Relaxed point defects in GeO2 (P41212)

Each is one defect in a periodic cell, named by the atoms that it adds and removes. Nearby atoms may have rearranged, and its site needn't be the most stable one. Unless it was free, the lattice is the bulk crystal's, which may come from another functional.

One O vacancy (Ge16O31, charge +2), loosely relaxed in r2SCAN:
47
Lattice="-9.9652 0 0 0 -9.9652 0 -4.9826 -4.9826 7.1141" pbc="T T T"
Ge -9.144 -9.182 0.089
O -3.92 -5.822 0.092
Ge -9.123 -4.103 0.062
O -8.769 -5.856 0.319
O -3.973 -0.95 0.274
O -8.87 -0.918 0.364
O -3.614 -8.374 1.373
Ge -7.815 -6.762 1.405
O -8.391 -8.378 1.537
Ge -3.272 -6.676 1.452
O -3.586 -3.416 1.465
O -8.613 -3.408 1.586
Ge -3.361 -1.684 1.768
Ge -8.345 -1.682 1.88
O -1.646 -11.316 2.022
O -1.619 -6.307 2.008
O -6.623 -11.415 2.128
O -6.345 -6.264 2.121
O -3.848 -6.058 3.161
O -4.099 -11.151 3.289
O -9.157 -11.046 3.319
Ge -10.885 -10.752 3.524
Ge -5.81 -10.866 3.59
Ge -11.951 -5.699 3.624
Ge -5.585 -5.809 3.68
O -6.06 -9.131 3.829
O -11.159 -9.028 3.795
O -11.411 -4.055 3.801
O -5.855 -4.115 3.96
O -6.343 -11.601 5.111
O -11.416 -11.488 5.055
O -6.115 -6.669 5.089
O -11.512 -6.561 5.062
Ge -11.687 -13.189 5.345
Ge -6.545 -8.385 5.343
Ge -11.67 -8.321 5.32
Ge -6.559 -13.319 5.408
O -8.274 -13.728 5.546
O -13.38 -8.61 5.649
O -8.29 -8.472 5.569
O -13.375 -13.565 5.724
O -10.83 -13.718 6.793
O -10.829 -8.778 6.791
O -5.866 -8.957 6.87
Ge -9.137 -14.197 7.013
O -5.864 -13.792 6.972
Ge -9.103 -9.037 7.026

One O vacancy (Ge16O31, charge +1, atomic moments summing to 0.7 μB), loosely relaxed in r2SCAN:
47
Lattice="-9.9652 0 0 0 -9.9652 0 -4.9826 -4.9826 7.1141" pbc="T T T"
O -3.859 -5.814 0.049
Ge -9.126 -9.086 0.147
Ge -9.098 -4.208 0.072
O -3.942 -0.955 0.266
O -8.705 -5.905 0.353
O -8.901 -0.857 0.354
O -3.566 -8.371 1.324
Ge -3.255 -6.669 1.432
O -3.57 -3.423 1.446
O -8.449 -8.354 1.597
O -8.611 -3.389 1.554
Ge -8.359 -1.662 1.827
Ge -3.354 -1.693 1.763
Ge -8.238 -6.611 1.931
O -1.644 -11.319 2.026
O -1.614 -6.287 2.023
O -6.633 -11.389 2.092
O -6.437 -6.371 2.137
O -3.861 -6.054 3.119
O -4.115 -11.168 3.272
O -9.148 -11.092 3.314
Ge -10.865 -10.767 3.525
Ge -5.829 -10.861 3.563
Ge -5.639 -5.834 3.603
Ge -11.991 -5.669 3.633
O -6.023 -9.128 3.832
O -11.145 -9.042 3.787
O -11.446 -4.03 3.82
O -5.829 -4.124 3.925
O -11.532 -6.574 5.042
O -6.361 -11.613 5.072
O -11.404 -11.477 5.061
O -6.038 -6.654 5.097
Ge -6.484 -8.359 5.343
Ge -11.674 -8.333 5.31
Ge -6.524 -13.339 5.374
Ge -11.706 -13.169 5.387
O -8.238 -13.772 5.5
O -8.239 -8.445 5.552
O -13.381 -13.595 5.715
O -13.368 -8.646 5.659
O -10.797 -13.797 6.749
O -10.784 -8.756 6.761
O -5.842 -8.973 6.864
Ge -9.103 -14.206 6.973
O -5.858 -13.737 6.961
Ge -9.064 -9.033 6.991

One Ge vacancy (Ge15O32, charge -4), loosely relaxed in r2SCAN:
47
Lattice="-9.9652 0 0 0 -9.9652 0 -4.9826 -4.9826 7.1141" pbc="T T T"
O -8.658 -1.946 0.104
Ge -8.98 -3.908 0.238
O -3.782 -0.794 0.173
O -3.787 -5.778 0.3
O -8.933 -5.701 0.468
O -3.991 -8.278 1.462
O -3.596 -3.24 1.477
O -8.438 -8.455 1.632
Ge -3.286 -1.504 1.691
Ge -8.375 -6.784 1.773
Ge -3.395 -6.671 1.791
Ge -8.223 -1.826 1.796
O -1.563 -11.306 2.021
O -8.485 -3.592 1.983
O -6.52 -11.331 2.081
O -1.677 -6.493 2.102
O -6.661 -6.176 2.095
O -9.006 -10.967 3.152
O -4.039 -10.948 3.2
O -9.138 -6.202 3.342
O -4.141 -6.039 3.263
Ge -10.721 -10.845 3.533
Ge -5.757 -10.748 3.555
Ge -10.831 -5.851 3.556
Ge -5.861 -5.744 3.574
O -11.022 -9.126 3.848
O -11.201 -4.16 3.762
O -5.955 -9.028 3.908
O -5.992 -4.031 3.953
O -11.144 -11.649 5.012
O -6.339 -11.507 5.031
O -11.451 -6.665 5.018
O -8.576 -13.461 5.135
O -6.323 -6.554 5.084
Ge -11.771 -13.357 5.333
Ge -6.809 -13.207 5.31
Ge -11.645 -8.382 5.324
Ge -6.481 -8.277 5.417
O -13.442 -13.4 5.474
O -8.216 -8.595 5.63
O -13.255 -8.97 5.654
O -10.693 -13.93 6.637
O -10.755 -8.78 6.816
Ge -8.902 -13.967 6.877
O -5.774 -8.762 6.939
O -6.938 -13.65 7
Ge -9.046 -9.054 7.113

One Ge vacancy (Ge15O32, charge -3, atomic moments summing to 0.9 μB), loosely relaxed in r2SCAN:
47
Lattice="-9.9652 0 0 0 -9.9652 0 -4.9826 -4.9826 7.1141" pbc="T T T"
Ge -9.068 -3.727 0.12
O -8.704 -1.815 0.115
O -3.646 -0.881 0.247
O -3.858 -5.858 0.302
O -8.974 -5.538 0.257
O -8.336 -8.246 1.103
Ge -8.366 -6.566 1.537
O -3.669 -3.356 1.502
O -3.795 -8.353 1.565
Ge -3.398 -6.675 1.815
Ge -8.257 -1.806 1.81
Ge -3.283 -1.645 1.774
O -8.622 -3.555 1.915
O -6.67 -6.055 1.966
O -6.543 -11.369 2.082
O -1.697 -6.337 2.095
O -1.568 -1.555 2.167
O -9.008 -10.898 3.158
O -9.139 -6.246 3.151
O -4.071 -11.055 3.258
O -4.201 -6.099 3.28
Ge -5.916 -5.732 3.505
Ge -10.717 -10.904 3.607
Ge -5.79 -10.778 3.56
Ge -10.797 -5.821 3.552
O -11.088 -9.19 3.83
O -6.063 -9.057 3.855
O -11.242 -4.165 3.943
O -5.918 -4.025 3.957
O -6.535 -6.553 4.941
O -6.379 -11.529 5.04
O -11.278 -6.687 5.02
O -11.04 -11.665 5.143
O -8.539 -13.599 5.199
Ge -6.789 -13.241 5.308
Ge -11.646 -8.382 5.298
Ge -6.623 -8.268 5.337
O -13.329 -8.759 5.546
Ge -11.555 -13.361 5.561
O -8.332 -8.657 5.61
O -13.238 -13.335 5.985
O -10.533 -13.976 6.84
O -10.837 -8.852 6.811
O -5.86 -8.621 6.867
Ge -8.722 -14.056 6.99
O -6.807 -13.695 7.002
Ge -9.126 -9.131 7.113

One interstitial O atom (Ge16O33, charge -2), loosely relaxed in r2SCAN:
49
Lattice="-9.9652 0 0 0 -9.9652 0 -4.9826 -4.9826 7.1141" pbc="T T T"
Ge -9.042 -9.035 0.084
Ge -9.143 -4.047 0.109
O -7.573 -7.91 0.176
O -3.887 -5.798 0.22
O -3.418 -0.877 0.197
O -9.055 -5.761 0.319
O -8.894 -0.826 0.46
O -3.627 -8.325 1.344
O -3.656 -3.324 1.492
Ge -8.38 -6.818 1.617
O -8.548 -3.309 1.593
Ge -3.354 -6.618 1.699
O -9.306 -8.343 1.793
Ge -3.184 -1.642 1.757
Ge -8.339 -1.585 1.918
O -6.684 -6.357 2.024
O -1.673 -6.241 1.998
O -6.604 -11.234 2.117
O -11.451 -1.584 2.185
O -9.079 -5.982 3.123
O -4.025 -10.93 3.156
O -4.19 -6.197 3.186
O -9.052 -11.168 3.493
Ge -5.731 -10.719 3.548
Ge -5.886 -5.791 3.461
Ge -10.78 -5.738 3.485
Ge -10.801 -11.031 3.748
O -6.06 -4.048 3.703
O -11.212 -9.318 3.905
O -6.015 -9.011 3.895
O -11.162 -4.079 3.916
O -11.337 -6.69 4.882
O -6.133 -11.554 5.037
O -6.387 -6.492 5.008
O -11.388 -11.752 5.222
Ge -6.462 -13.284 5.263
Ge -11.652 -8.348 5.296
Ge -6.589 -8.2 5.358
O -13.457 -4.203 5.427
O -8.205 -13.479 5.506
Ge -11.807 -13.48 5.575
O -8.307 -8.549 5.597
O -13.361 -8.527 5.702
O -10.615 -14.415 6.557
O -5.816 -13.83 6.777
O -10.827 -8.77 6.808
Ge -8.948 -14.171 6.944
O -5.864 -8.612 6.905
Ge -9.115 -9.058 7.082

One interstitial O atom (Ge16O33, charge -1, atomic moments summing to 0.9 μB), loosely relaxed in r2SCAN:
49
Lattice="-9.9652 0 0 0 -9.9652 0 -4.9826 -4.9826 7.1141" pbc="T T T"
O -7.612 -7.864 0.024
Ge -9.081 -9.019 0.123
Ge -9.187 -4.039 0.085
O -3.881 -5.83 0.237
O -3.439 -0.914 0.212
O -9.161 -5.756 0.375
O -8.764 -0.782 0.377
O -3.61 -8.362 1.383
O -3.609 -3.359 1.502
O -8.55 -3.29 1.545
Ge -8.51 -6.701 1.73
Ge -3.371 -6.648 1.717
O -9.237 -8.322 1.802
Ge -3.159 -1.672 1.773
Ge -8.257 -1.58 1.854
O -6.765 -6.421 1.996
O -6.523 -11.284 2.08
O -1.688 -6.302 2.058
O -11.416 -1.551 2.17
O -3.985 -10.974 3.189
O -4.236 -6.184 3.18
O -9.141 -5.963 3.246
O -8.979 -11.085 3.398
Ge -5.945 -5.838 3.434
Ge -5.699 -10.759 3.543
Ge -10.861 -5.775 3.558
Ge -10.719 -10.947 3.69
O -6.087 -4.096 3.698
O -11.146 -9.248 3.903
O -6.034 -9.058 3.878
O -11.212 -4.09 3.894
O -6.141 -11.593 5.026
O -11.407 -6.677 4.977
O -6.447 -6.539 4.972
Ge -6.485 -13.312 5.249
O -11.21 -11.694 5.195
Ge -11.649 -8.372 5.338
Ge -6.64 -8.25 5.328
O -13.444 -3.885 5.424
O -8.216 -13.507 5.526
Ge -11.66 -13.393 5.521
O -8.351 -8.599 5.588
O -13.365 -8.61 5.68
O -10.615 -14.346 6.607
O -5.817 -13.883 6.761
O -10.836 -8.799 6.851
O -5.897 -8.601 6.884
Ge -8.923 -14.2 6.98
Ge -9.116 -9.087 7.103

One interstitial Ge atom (Ge17O32, charge +4), loosely relaxed in r2SCAN:
49
Lattice="-9.9652 0 0 0 -9.9652 0 -4.9826 -4.9826 7.1141" pbc="T T T"
Ge -4.032 -4.027 0
Ge -4.13 -8.982 0.134
O -8.099 -5.832 0.102
O -8.943 -0.973 0.327
O -4.126 -0.742 0.435
O -4.215 -5.821 0.454
O -8.564 -3.494 1.422
O -8.718 -8.36 1.454
O -3.696 -3.292 1.514
O -3.533 -8.273 1.621
Ge -8.318 -6.702 1.733
Ge -8.349 -1.768 1.792
Ge -3.294 -6.574 1.921
O -6.5 -6.364 1.905
Ge -3.444 -1.555 1.871
O -1.603 -6.133 2.046
O -6.631 -1.502 2.036
O -1.703 -11.395 2.142
O -9.009 -5.937 3.121
O -9.119 -11.255 3.318
O -4.175 -11.152 3.411
O -4.081 -6.003 3.368
Ge -10.785 -10.789 3.52
Ge -5.922 -10.906 3.552
Ge -5.811 -5.809 3.587
Ge -10.712 -5.726 3.55
O -6.189 -9.161 3.689
O -10.981 -9.058 3.739
O -6.281 -4.142 3.783
O -10.931 -4.024 3.977
O -6.412 -6.696 4.965
O -6.468 -11.621 5.07
O -11.112 -6.585 5.056
O -11.341 -11.479 5.201
Ge -6.544 -8.435 5.235
Ge -11.555 -8.275 5.187
Ge -6.748 -13.337 5.311
Ge -11.684 -13.295 5.371
O -13.253 -8.52 5.486
O -8.279 -8.685 5.598
O -13.344 -13.678 5.663
O -8.476 -13.543 5.682
O -10.81 -9.194 6.66
O -5.728 -9.115 6.67
O -5.96 -13.938 6.776
O -10.814 -13.083 7.001
Ge -13.968 -9.115 6.971
Ge -14.233 -14.23 7.111
Ge -11.072 -11.073 7.112

One interstitial Ge atom (Ge17O32, charge +2), loosely relaxed in r2SCAN:
49
Lattice="-9.9652 0 0 0 -9.9652 0 -4.9826 -4.9826 7.1141" pbc="T T T"
Ge -9.118 -9.112 0.002
Ge -9.154 -4.104 0.138
O -3.906 -0.908 0.182
O -8.791 -0.857 0.253
O -8.725 -5.808 0.435
O -4.087 -5.804 0.411
O -3.731 -8.396 1.406
O -8.551 -8.378 1.515
O -3.638 -3.293 1.517
O -8.539 -3.3 1.566
Ge -3.335 -1.551 1.73
Ge -3.357 -6.736 1.802
Ge -8.263 -1.564 1.783
O -1.6 -11.264 1.927
Ge -8.4 -6.69 1.947
O -1.633 -6.474 2.002
O -6.542 -11.281 2.061
O -6.651 -6.336 2.21
O -9.08 -10.961 3.242
O -4.042 -11.003 3.252
O -4.072 -6.193 3.31
Ge -10.808 -10.743 3.421
O -9.184 -6.195 3.42
Ge -10.921 -5.931 3.546
Ge -5.766 -10.752 3.555
Ge -5.758 -5.826 3.686
O -11.22 -4.199 3.67
O -11.174 -9.056 3.795
O -6.022 -9.028 3.851
O -5.974 -4.097 3.868
O -11.319 -11.64 4.894
O -6.285 -11.529 5.051
O -11.447 -6.614 5.094
Ge -11.684 -13.386 5.157
O -6.278 -6.588 5.178
Ge -6.544 -13.249 5.328
Ge -11.712 -8.336 5.302
Ge -6.531 -8.323 5.374
O -8.281 -13.516 5.543
O -13.37 -13.522 5.603
O -8.273 -8.622 5.591
O -13.373 -8.696 5.701
O -10.798 -13.722 6.662
O -10.787 -9.069 6.696
O -5.849 -13.779 6.863
O -5.889 -8.892 6.924
Ge -9.092 -14.141 6.964
Ge -11.134 -11.136 7.108
Ge -9.009 -9.01 7.111

One interstitial Ge atom (Ge17O32, charge +3, atomic moments summing to 0.9 μB), loosely relaxed in r2SCAN:
49
Lattice="-9.9652 0 0 0 -9.9652 0 -4.9826 -4.9826 7.1141" pbc="T T T"
Ge -9.077 -4.118 0.007
O -8.371 -5.8 0.243
O -8.887 -0.935 0.304
O -4.056 -0.833 0.313
O -4.125 -5.805 0.418
O -8.664 -8.383 1.482
O -3.576 -8.336 1.49
O -8.616 -3.406 1.534
O -3.624 -3.296 1.514
Ge -8.354 -6.707 1.819
Ge -3.28 -6.653 1.837
Ge -8.349 -1.676 1.817
Ge -3.399 -1.549 1.801
O -1.667 -11.273 2.032
O -6.555 -6.413 2.038
O -1.574 -6.28 2.018
O -6.624 -11.399 2.059
O -9.133 -11.099 3.308
O -4.129 -11.098 3.334
O -9.061 -6.053 3.263
O -4.044 -6.105 3.313
Ge -10.833 -10.736 3.494
Ge -5.865 -10.855 3.555
Ge -5.759 -5.855 3.611
Ge -10.783 -5.793 3.551
O -6.119 -9.118 3.768
O -11.087 -9.02 3.792
O -6.125 -4.155 3.794
O -11.048 -4.071 3.837
O -6.392 -11.615 5.056
O -11.388 -11.534 5.067
O -6.291 -6.659 5.072
O -11.271 -6.551 5.082
Ge -11.69 -13.331 5.287
Ge -6.653 -13.338 5.291
Ge -6.533 -8.391 5.303
Ge -11.636 -8.258 5.268
O -13.365 -13.634 5.632
O -8.385 -13.592 5.574
O -13.318 -8.559 5.617
O -8.28 -8.618 5.589
O -10.793 -9.096 6.693
O -5.92 -13.888 6.804
O -5.82 -9.041 6.794
O -10.784 -13.349 6.861
Ge -14.186 -14.187 7.112
Ge -9.102 -14.057 7.099
Ge -11.086 -11.083 7.11
Ge -9.001 -8.997 7.11

O in place of one Ge atom (Ge15O33, charge +2), loosely relaxed in r2SCAN:
48
Lattice="-9.9652 0 0 0 -9.9652 0 -4.9826 -4.9826 7.1141" pbc="T T T"
Ge -4.205 -4.323 0.081
O -8.82 -5.612 0.186
Ge -9.448 -3.981 0.27
O -4.014 -1.074 0.281
O -3.991 -6.043 0.358
O -8.242 -8.273 1.019
O -3.491 -8.56 1.499
O -3.642 -3.531 1.549
Ge -8.28 -6.477 1.625
Ge -8.417 -1.649 1.716
Ge -3.386 -6.831 1.82
O -9.081 -3.296 1.846
Ge -3.454 -1.793 1.792
O -1.754 -11.352 2.037
O -1.685 -6.405 2.045
O -6.599 -6.248 2.043
O -6.715 -1.528 2.098
O -9.268 -10.479 2.766
O -9.158 -6.224 3.121
O -4.206 -11.177 3.281
Ge -10.926 -10.627 3.42
O -4.152 -6.485 3.372
Ge -5.914 -10.866 3.547
Ge -10.857 -5.863 3.508
Ge -5.811 -5.952 3.613
O -6.215 -9.147 3.82
O -11.236 -4.154 3.787
O -11.56 -9.046 3.972
O -5.699 -4.223 3.988
O -10.983 -11.553 4.928
O -6.589 -6.679 5.016
O -6.413 -11.626 5.061
O -11.173 -6.534 5.118
Ge -11.405 -13.215 5.279
Ge -6.868 -8.397 5.276
Ge -6.317 -13.343 5.385
Ge -11.529 -8.188 5.509
O -8.555 -8.786 5.614
O -13.236 -12.881 5.743
O -7.939 -13.874 5.759
O -13.326 -7.856 6.309
O -10.664 -13.834 6.723
O -6.09 -8.853 6.812
O -13.761 -13.67 6.869
O -13.459 -6.483 6.947
O -5.27 -13.462 6.956
O -10.924 -8.944 6.952
Ge -8.996 -14.287 7.109

O in place of one Ge atom (Ge15O33, charge -2), loosely relaxed in r2SCAN:
48
Lattice="-9.9652 0 0 0 -9.9652 0 -4.9826 -4.9826 7.1141" pbc="T T T"
O -1.028 -8.79 0.103
O -9.119 -8.432 0.072
Ge -9.033 -3.786 0.053
O -8.831 -5.612 0.168
O -8.618 -1.935 0.176
O -3.948 -5.795 0.287
O -3.881 -0.802 0.3
O -8.474 -8.17 1.272
O -3.75 -8.278 1.517
O -3.713 -3.307 1.482
Ge -8.337 -6.351 1.659
Ge -3.409 -6.571 1.778
Ge -3.365 -1.598 1.784
O -8.591 -3.763 1.887
Ge -8.22 -2.005 1.888
O -1.693 -6.265 2.014
O -6.618 -6.179 2.085
O -1.632 -1.455 2.057
O -6.532 -1.561 2.214
O -9.043 -11.007 3.127
O -9.153 -6.284 3.233
O -4.071 -11.006 3.295
O -4.149 -6.06 3.291
Ge -10.758 -10.829 3.494
Ge -10.827 -5.81 3.51
Ge -5.854 -5.734 3.618
Ge -5.79 -10.869 3.677
O -11.037 -9.103 3.762
O -10.931 -4.094 3.831
O -6.142 -9.143 3.868
O -6.062 -4.043 4.028
O -11.157 -11.589 5.023
O -11.404 -6.625 4.96
O -6.413 -6.603 5.039
O -6.255 -11.566 5.216
Ge -11.687 -8.346 5.226
O -13.374 -13.528 5.292
Ge -11.686 -13.291 5.271
Ge -6.602 -8.324 5.366
O -13.36 -8.783 5.455
Ge -6.475 -13.293 5.617
O -8.336 -8.588 5.622
O -8.266 -13.513 5.652
O -10.853 -13.805 6.765
O -10.889 -8.787 6.756
O -5.83 -8.741 6.878
Ge -9.143 -14.026 7.082
Ge -9.184 -9.061 7.086

O in place of one Ge atom (Ge15O33, charge -3, atomic moments summing to 0.9 μB), loosely relaxed in r2SCAN:
48
Lattice="-9.9652 0 0 0 -9.9652 0 -4.9826 -4.9826 7.1141" pbc="T T T"
Ge -9.011 -3.834 0.092
O -8.669 -1.939 0.106
O -3.793 -0.797 0.194
O -3.792 -5.787 0.252
O -8.837 -5.663 0.29
O -9.029 -8.774 0.871
O -4.002 -8.25 1.492
O -3.695 -3.278 1.462
O -8.013 -8.179 1.597
Ge -3.336 -1.556 1.697
Ge -3.371 -6.647 1.751
Ge -8.247 -6.371 1.764
Ge -8.258 -1.906 1.813
O -8.566 -3.678 1.891
O -1.643 -6.439 2.034
O -1.608 -1.449 2.028
O -6.566 -11.413 2.114
O -6.546 -5.997 2.126
O -9.057 -11.024 3.142
O -4.077 -10.986 3.21
O -9.147 -6.201 3.285
O -4.042 -6 3.266
Ge -10.779 -10.92 3.529
Ge -10.857 -5.827 3.522
Ge -5.791 -10.779 3.566
Ge -5.726 -5.665 3.649
O -11.035 -9.18 3.775
O -6.062 -9.052 3.838
O -11.2 -4.142 3.785
O -5.932 -3.973 4.039
O -11.234 -11.667 5.03
O -11.378 -6.694 4.973
O -6.317 -6.563 5.047
O -6.336 -11.479 5.087
O -8.561 -13.466 5.173
Ge -11.646 -8.409 5.239
Ge -11.757 -13.392 5.381
Ge -6.803 -13.174 5.385
Ge -6.541 -8.287 5.354
O -13.307 -8.88 5.513
O -13.423 -13.544 5.627
O -8.277 -8.544 5.606
O -10.684 -13.929 6.684
O -10.819 -8.854 6.75
Ge -8.89 -13.971 6.919
O -5.802 -8.785 6.859
O -6.938 -13.643 7.066
Ge -9.103 -9.069 7.072

Ge in place of one O atom (Ge17O31, charge +2), loosely relaxed in r2SCAN:
48
Lattice="-9.9652 0 0 0 -9.9652 0 -4.9826 -4.9826 7.1141" pbc="T T T"
Ge -4.195 -8.97 0.091
Ge -4.291 -4.117 0.058
O -8.744 -5.873 0.154
O -4.066 -5.835 0.292
O -8.786 -0.876 0.25
O -3.743 -0.793 0.273
O -8.39 -3.401 1.411
O -8.579 -8.314 1.484
O -3.819 -8.276 1.634
O -3.852 -3.341 1.57
Ge -8.22 -1.67 1.715
Ge -8.606 -6.566 1.786
Ge -3.5 -6.542 1.827
Ge -3.344 -1.678 1.84
O -1.778 -6.284 1.88
O -6.513 -11.278 2.025
O -1.609 -1.566 2.008
O -6.921 -6.26 2.271
O -9.021 -11.205 3.226
Ge -10.621 -5.894 3.185
O -4.083 -10.943 3.264
O -4.259 -6.041 3.333
Ge -10.747 -10.985 3.477
Ge -5.819 -10.755 3.548
Ge -5.953 -5.692 3.599
O -11.022 -9.25 3.687
O -10.867 -4.22 3.74
O -6.171 -9.032 3.849
O -6.201 -3.989 3.901
O -11.078 -6.729 4.733
O -11.283 -11.734 4.976
O -6.343 -11.448 5.092
Ge -11.622 -8.387 5.083
O -6.519 -6.553 5.12
Ge -11.569 -13.46 5.205
Ge -6.571 -13.159 5.434
O -13.339 -8.559 5.45
Ge -6.467 -8.349 5.417
O -13.289 -13.693 5.517
Ge -8.591 -6.314 5.46
O -8.283 -13.575 5.731
O -8.257 -8.282 5.874
O -10.858 -14 6.745
O -10.901 -8.752 6.664
O -5.774 -13.788 6.855
O -5.709 -8.804 6.897
Ge -13.919 -9.126 7.029
Ge -14.007 -14.096 7.088

Ge in place of one O atom (Ge17O31, charge +4), loosely relaxed in r2SCAN:
48
Lattice="-9.9652 0 0 0 -9.9652 0 -4.9826 -4.9826 7.1141" pbc="T T T"
O -3.827 -5.812 0.012
Ge -9.163 -4.098 0.025
Ge -9.022 -9.248 0.075
Ge -4.266 -9.157 0.072
O -8.737 -5.853 0.195
O -4.106 -0.908 0.315
O -8.832 -0.984 0.36
Ge -7.73 -6.733 1.256
O -8.262 -8.362 1.448
O -3.507 -8.286 1.384
Ge -3.158 -6.577 1.407
O -3.732 -3.437 1.459
O -8.689 -3.486 1.607
Ge -3.431 -1.721 1.766
Ge -8.399 -1.756 1.9
O -6.225 -6.256 1.968
O -1.53 -6.233 1.999
O -1.711 -1.409 1.965
O -6.672 -1.573 2.175
O -3.768 -5.987 3.157
O -4.144 -11.164 3.292
O -9.231 -11.085 3.311
Ge -10.962 -10.753 3.456
Ge -5.501 -5.881 3.547
Ge -5.851 -10.868 3.565
O -11.263 -9.036 3.72
Ge -11.82 -5.707 3.654
O -6.14 -9.145 3.818
O -11.178 -4.1 3.869
O -6.372 -4.344 3.968
Ge -8.198 -5.393 4.371
O -6.422 -6.654 4.871
O -11.541 -11.461 4.989
O -6.337 -11.605 5.13
O -11.418 -6.618 5.062
Ge -11.705 -13.159 5.301
Ge -11.739 -8.372 5.276
Ge -6.651 -8.434 5.334
Ge -6.438 -13.28 5.496
O -13.362 -13.73 5.61
O -13.465 -8.501 5.625
O -8.388 -8.356 5.592
O -8.181 -3.982 5.66
O -10.935 -8.918 6.742
O -10.85 -13.544 6.814
O -5.917 -8.916 6.851
O -5.766 -13.854 6.988
Ge -9.206 -9.051 7

Ge in place of one O atom (Ge17O31, charge -2), loosely relaxed in r2SCAN:
48
Lattice="-9.9652 0 0 0 -9.9652 0 -4.9826 -4.9826 7.1141" pbc="T T T"
Ge -9.137 -9.281 0.004
Ge -4.233 -8.924 0.079
Ge -8.866 -4.383 0.052
O -8.815 -1.05 0.24
O -4.176 -5.767 0.299
O -3.844 -0.674 0.313
O -8.75 -6.098 0.372
O -3.411 -3.267 1.297
O -8.48 -8.652 1.486
O -8.293 -3.494 1.486
O -3.884 -8.178 1.626
Ge -3.256 -1.572 1.715
Ge -8.233 -1.749 1.762
Ge -3.663 -6.411 1.886
O -1.548 -11.209 2.009
Ge -8.32 -6.913 1.951
O -6.534 -6.613 2.015
O -1.911 -6.159 1.976
O -6.543 -11.309 2.114
O -9.072 -11.295 3.265
O -4.012 -11.223 3.278
O -4.439 -5.755 3.289
Ge -10.982 -5.622 3.449
Ge -5.715 -10.864 3.61
Ge -10.75 -10.808 3.553
Ge -6.253 -5.761 3.617
O -11.532 -3.904 3.693
O -10.904 -9.067 3.786
O -5.826 -9.128 3.87
O -6.178 -3.951 3.94
Ge -8.806 -6.303 4.189
O -11.96 -6.538 4.74
O -11.31 -11.503 5.084
O -6.21 -11.496 5.187
Ge -11.574 -8.182 5.177
O -6.045 -6.691 5.217
Ge -11.764 -13.206 5.292
Ge -6.31 -8.404 5.415
Ge -6.607 -13.203 5.472
O -13.127 -8.94 5.614
O -8.001 -8.911 5.571
O -13.46 -13.499 5.672
O -8.345 -13.262 5.802
O -10.901 -13.914 6.668
O -10.631 -8.403 6.663
O -5.885 -13.913 6.929
O -5.585 -8.927 6.929
Ge -9.03 -9.06 6.979

Ge in place of one O atom (Ge17O31, charge +3, atomic moments summing to 0.7 μB), loosely relaxed in r2SCAN:
48
Lattice="-9.9652 0 0 0 -9.9652 0 -4.9826 -4.9826 7.1141" pbc="T T T"
O -3.847 -0.902 0.049
Ge -9.151 -9.032 0.144
O -3.803 -5.887 0.072
Ge -9.07 -4.234 0.061
O -8.635 -5.918 0.322
O -8.988 -0.82 0.276
O -3.536 -8.386 1.366
O -3.699 -3.415 1.418
Ge -3.202 -6.684 1.512
O -8.615 -3.376 1.515
O -8.427 -8.361 1.604
Ge -3.367 -1.698 1.652
Ge -8.405 -1.636 1.73
Ge -8.129 -6.628 1.879
O -6.669 -1.368 1.938
O -1.659 -1.409 1.911
O -6.329 -6.352 2.071
O -1.583 -6.256 2.076
O -4.15 -11.033 3.081
O -9.174 -11.071 3.232
O -3.835 -6.111 3.217
Ge -10.896 -10.78 3.412
Ge -5.873 -10.842 3.413
Ge -5.618 -5.821 3.578
O -11.201 -9.051 3.673
Ge -11.955 -5.667 3.699
O -6.106 -9.11 3.761
O -5.801 -4.132 3.945
O -11.411 -4.036 3.879
O -6.393 -11.561 4.946
O -11.446 -11.422 4.977
O -11.398 -6.659 5.033
O -6.408 -6.667 4.989
Ge -8.593 -6.414 5.117
Ge -11.748 -8.424 5.217
Ge -6.431 -8.471 5.338
Ge -6.486 -13.265 5.352
Ge -11.747 -13.091 5.384
O -8.19 -3.885 5.47
O -13.451 -8.617 5.608
O -13.409 -13.536 5.711
O -8.241 -8.347 5.674
O -10.853 -8.871 6.67
O -10.805 -13.698 6.754
O -5.84 -9.019 6.872
Ge -9.116 -14.053 6.976
O -5.874 -13.604 6.966
Ge -9.175 -9.153 7.028

Ge in place of one O atom (Ge17O31, charge -1, atomic moments summing to 0.5 μB), loosely relaxed in r2SCAN:
48
Lattice="-9.9652 0 0 0 -9.9652 0 -4.9826 -4.9826 7.1141" pbc="T T T"
Ge -4.205 -8.968 0.01
Ge -9.126 -9.196 0.111
O -3.905 -5.71 0.097
Ge -9.041 -4.373 0.1
O -8.837 -0.97 0.33
O -3.872 -0.709 0.333
O -8.754 -6.063 0.418
O -3.509 -3.266 1.365
O -3.774 -8.141 1.499
O -8.534 -3.473 1.538
O -8.483 -8.52 1.586
Ge -3.367 -6.418 1.632
Ge -3.279 -1.57 1.746
Ge -8.316 -1.746 1.824
O -1.648 -6.222 1.904
O -1.571 -11.224 2.04
Ge -8.296 -6.773 2.031
O -6.594 -11.457 2.137
O -6.48 -6.494 2.052
O -4.074 -5.721 3.076
O -9.099 -11.207 3.331
O -4.051 -11.153 3.28
Ge -11.013 -5.752 3.543
Ge -5.764 -5.832 3.522
Ge -5.768 -10.914 3.595
Ge -10.801 -10.807 3.593
O -11.516 -4.015 3.73
O -6.005 -9.188 3.831
O -10.988 -9.076 3.867
O -6.16 -4.142 3.916
Ge -8.789 -6.057 4.275
O -12.035 -6.599 4.809
O -6.178 -11.635 5.148
O -11.424 -11.541 5.072
O -5.852 -6.714 5.069
Ge -11.78 -13.262 5.3
Ge -11.723 -8.256 5.259
Ge -6.572 -13.334 5.442
Ge -6.367 -8.375 5.35
O -8.128 -8.484 5.553
O -13.468 -13.547 5.708
O -8.317 -13.345 5.721
O -13.305 -8.918 5.66
O -10.896 -13.869 6.711
O -10.743 -8.501 6.718
O -5.885 -13.947 6.946
O -5.766 -8.996 6.884
Ge -9.059 -8.955 6.968
